Relaxed surfaces of CaNb3O6 (Immm)

Miller indices refer to the conventional cell with roughly a = 6.7 Å, b = 7.1 Å, c = 10.3 Å. A slab's termination, or an adsorbate's site, needn't be the most stable one. Unless it was free, the lattice is the bulk crystal's, which may come from another functional.

A (211) slab (16 Ca, 48 Nb and 96 O atoms, net moment 1.1 μB), relaxed in r2SCAN+rVV10:
160
Lattice="12.2293 0 0 -3.633 13.6547 0 0 0 28.783" pbc="T T F"
O 8.205 5.499 7.675
O 6.587 12.154 7.78
O 10.423 3.992 8.191
O 11.593 0.793 8.477
O 9.398 8.101 8.474
Nb 8.752 4.027 8.814
O 4.092 13.117 8.821
Nb 9.757 0.151 8.942
O 5.873 6.364 8.891
Nb 7.872 6.949 8.876
O 4.617 10.251 8.895
O 6.655 3.56 9.03
Nb 6.472 10.8 9.014
O -0.358 7.062 9.1
O 8.808 1.944 9.304
O 6.977 8.789 9.442
Ca -0.526 4.933 9.787
Ca 6.536 1.361 9.894
Ca 4.61 8.108 9.923
Nb -1.691 7.842 10.007
Ca -2.521 11.638 10.08
Nb 4.151 11.769 10.142
Nb 5.985 4.936 10.156
Nb -0.183 1.147 10.287
O 4.217 0.725 10.536
O 2.418 7.548 10.594
O 9.372 4.103 10.702
O 7.564 10.931 10.682
O -2.46 9.559 10.832
O -0.53 2.966 10.877
Nb 9.802 2.042 11.222
O 5.211 3.194 11.217
Nb 8.604 5.901 11.21
O 4.506 6.013 11.153
O 3.403 10.004 11.223
O 2.719 12.902 11.157
Nb 7.824 8.875 11.319
Nb 6.771 12.753 11.345
O -1.694 6.408 11.441
O -3.47 13.137 11.451
O 1.682 1.56 11.562
O -0.133 8.436 11.578
O -1.037 12.297 11.617
O 0.783 5.514 11.674
Nb 0.833 12.918 11.806
O 7.615 2.004 11.897
Nb 3.593 2.137 11.85
O 6.97 4.914 11.904
Nb 2.628 6.082 11.856
O 5.827 8.837 11.923
Nb 1.784 8.968 11.872
O 5.139 11.705 11.919
O 2.842 3.993 12.342
O 1.028 10.816 12.356
O 8.085 7.3 12.585
O 9.811 0.464 12.664
Ca 0.483 3.4 12.85
Nb 1.641 0.043 12.924
Nb 6.32 3.097 12.913
Nb -0.186 6.891 12.921
Nb 4.467 9.952 12.949
Ca -1.328 10.182 12.85
Ca 5.7 6.774 13.009
Ca 3.88 13.63 13.012
O 10.338 2.827 13.232
O 8.427 9.672 13.21
O 3.31 6.136 13.728
O 1.496 12.95 13.708
O 0.242 1.218 13.923
O 5.419 4.611 13.913
O -1.584 8.064 13.912
O 3.602 11.461 13.887
O -0.775 5.179 13.977
O -2.59 11.98 13.972
Nb 4.291 1.111 14.127
Nb 2.465 7.952 14.172
Nb 3.542 4.043 14.286
Nb 1.727 10.887 14.288
O 6.246 1.679 14.361
O 7.837 3.623 14.39
O 4.415 8.516 14.393
O 6.006 10.46 14.423
Nb 10.526 1.253 14.495
Nb 8.71 8.097 14.497
Nb 9.788 4.188 14.611
Nb 7.961 11.028 14.656
O 2.613 0.159 14.811
O 0.799 6.96 14.807
O 8.651 0.679 14.896
O 1.607 4.075 14.871
O 6.834 7.528 14.87
O -0.219 10.922 14.86
O 8.942 6.004 15.055
O 7.124 12.844 15.075
O 3.826 2.467 15.573
O 1.915 9.312 15.551
Nb 7.785 2.188 15.834
Ca 6.553 5.365 15.774
Ca 4.739 12.164 15.771
Ca 1.351 1.957 15.933
Nb 0.209 5.248 15.862
Ca -0.46 8.739 15.933
Nb 5.932 9.043 15.87
Nb -1.618 12.096 15.859
O 2.442 11.676 16.119
O 4.167 4.839 16.198
O 11.225 1.323 16.427
O 9.411 8.147 16.441
O 7.114 0.434 16.864
Nb 10.469 3.171 16.911
O 6.426 3.303 16.86
Nb 9.624 6.058 16.927
O 5.283 7.225 16.879
Nb 8.659 10.002 16.933
O 4.637 10.135 16.886
Nb 7.786 12.876 16.977
O -0.76 6.626 17.11
O 0.156 3.703 17.205
O -1.659 10.58 17.221
O -2.573 13.497 17.166
O 1.717 5.731 17.342
O -0.14 12.657 17.332
Nb 1.849 13.041 17.438
Nb 4.429 3.264 17.464
O 8.85 2.135 17.56
O 7.746 6.126 17.63
Nb 3.649 6.238 17.573
O 7.042 8.945 17.566
Nb 2.45 10.097 17.561
O 5.901 12.892 17.627
O 0.553 9.173 17.906
O 2.483 2.58 17.951
O 4.688 1.208 18.101
O 2.881 8.036 18.081
O 9.835 4.591 18.189
O 8.036 11.414 18.247
Nb 0.206 10.993 18.497
Nb 8.101 0.371 18.641
Nb 6.267 7.203 18.627
Ca 2.544 0.501 18.703
Nb 1.714 4.297 18.776
Ca 7.642 4.031 18.86
Ca 5.716 10.778 18.889
Ca 0.549 7.207 18.996
O 5.276 3.351 19.341
O 3.444 10.195 19.479
O 0.381 5.078 19.683
Nb 5.78 1.339 19.769
O 5.597 8.579 19.753
Nb 2.495 11.989 19.841
O 7.636 1.888 19.888
Nb 4.38 5.19 19.907
O 6.38 5.775 19.892
Nb 3.5 8.112 19.969
O 4.528 12.677 19.962
O 2.854 4.038 20.309
O 0.66 11.347 20.306
O 1.829 8.147 20.592
O 2.033 13.64 21.003
O 4.048 6.64 21.108

A (110) slab (8 Ca, 24 Nb and 48 O atoms), relaxed in r2SCAN+rVV10:
80
Lattice="7.0642 0 0 -0.3833 7.0538 0 0 0 34.4248" pbc="T T F"
O 3.624 6.03 7.683
O 4.056 2.267 7.869
O 1.772 4.019 7.859
Ca 5.546 5.591 8.667
Nb 2.364 5.552 8.879
Nb 2.389 2.572 8.971
Nb 5.332 2.257 9.228
O 2.455 0.569 9.546
O 0.408 2.434 9.608
O 5.689 0.423 9.764
O 0.482 5.503 9.774
O 5.546 3.94 10.329
O 3.58 5.718 10.463
Nb 3.969 0.711 10.98
Nb 3.613 3.796 11.008
Nb 0.534 3.887 11.023
Ca 0.507 0.382 11.052
O 4.086 2.361 12.316
O 2.106 4.264 12.253
O 2.403 0.179 12.389
O 0.011 2.397 12.358
O 5.405 0.204 12.481
O -0.087 5.377 12.476
Ca 2.007 2.118 13.605
Nb 5.654 1.828 13.687
Nb 1.529 5.779 13.673
Nb 5.536 5.837 13.836
O 5.576 3.89 14.41
O 3.582 5.781 14.411
O 3.994 1.826 14.824
O 1.602 4.096 14.794
O 2.01 0.122 15.169
O 0.003 2.011 15.151
Nb 0.067 0.064 15.733
Nb 4.069 0.148 15.877
Nb -0.071 4.066 15.871
Ca 3.565 3.776 15.977
O 5.68 0.538 17.062
O 0.229 5.694 17.067
O 5.546 3.481 17.21
O 3.181 5.731 17.215
O 3.431 1.62 17.363
O 1.434 3.518 17.358
Ca 5.162 5.436 18.448
Nb 5.042 2.011 18.548
Nb 1.734 5.146 18.554
Nb 1.98 2.094 18.692
O 2.043 0.148 19.274
O 0.036 2.037 19.256
O 5.116 0.332 19.601
O 0.061 5.116 19.631
O 5.145 3.431 20.014
O 3.151 5.322 20.015
Nb 3.191 3.375 20.589
Nb 3.456 0.33 20.739
Ca 0.039 0.04 20.82
Nb 0.134 3.433 20.752
O 3.705 1.955 21.944
O 1.75 3.835 21.949
O 6.707 1.979 22.036
O 1.651 6.815 22.067
O 4.641 6.851 22.109
O 6.621 4.948 22.172
Nb 5.141 1.447 23.445
Ca 1.539 1.776 23.373
Nb 1.129 5.325 23.402
Nb 5.114 5.416 23.417
O 5.147 3.494 23.962
O 3.181 5.272 24.096
O 3.421 1.736 24.661
O 1.18 3.709 24.651
O 1.255 6.778 24.817
O 6.655 1.589 24.879
Nb 3.395 6.955 25.197
Nb 6.363 3.66 25.546
Nb 6.338 6.64 25.455
Ca 3.18 3.62 25.759
O -0.109 5.193 26.566
O 4.671 6.945 26.556
O 5.103 3.183 26.742
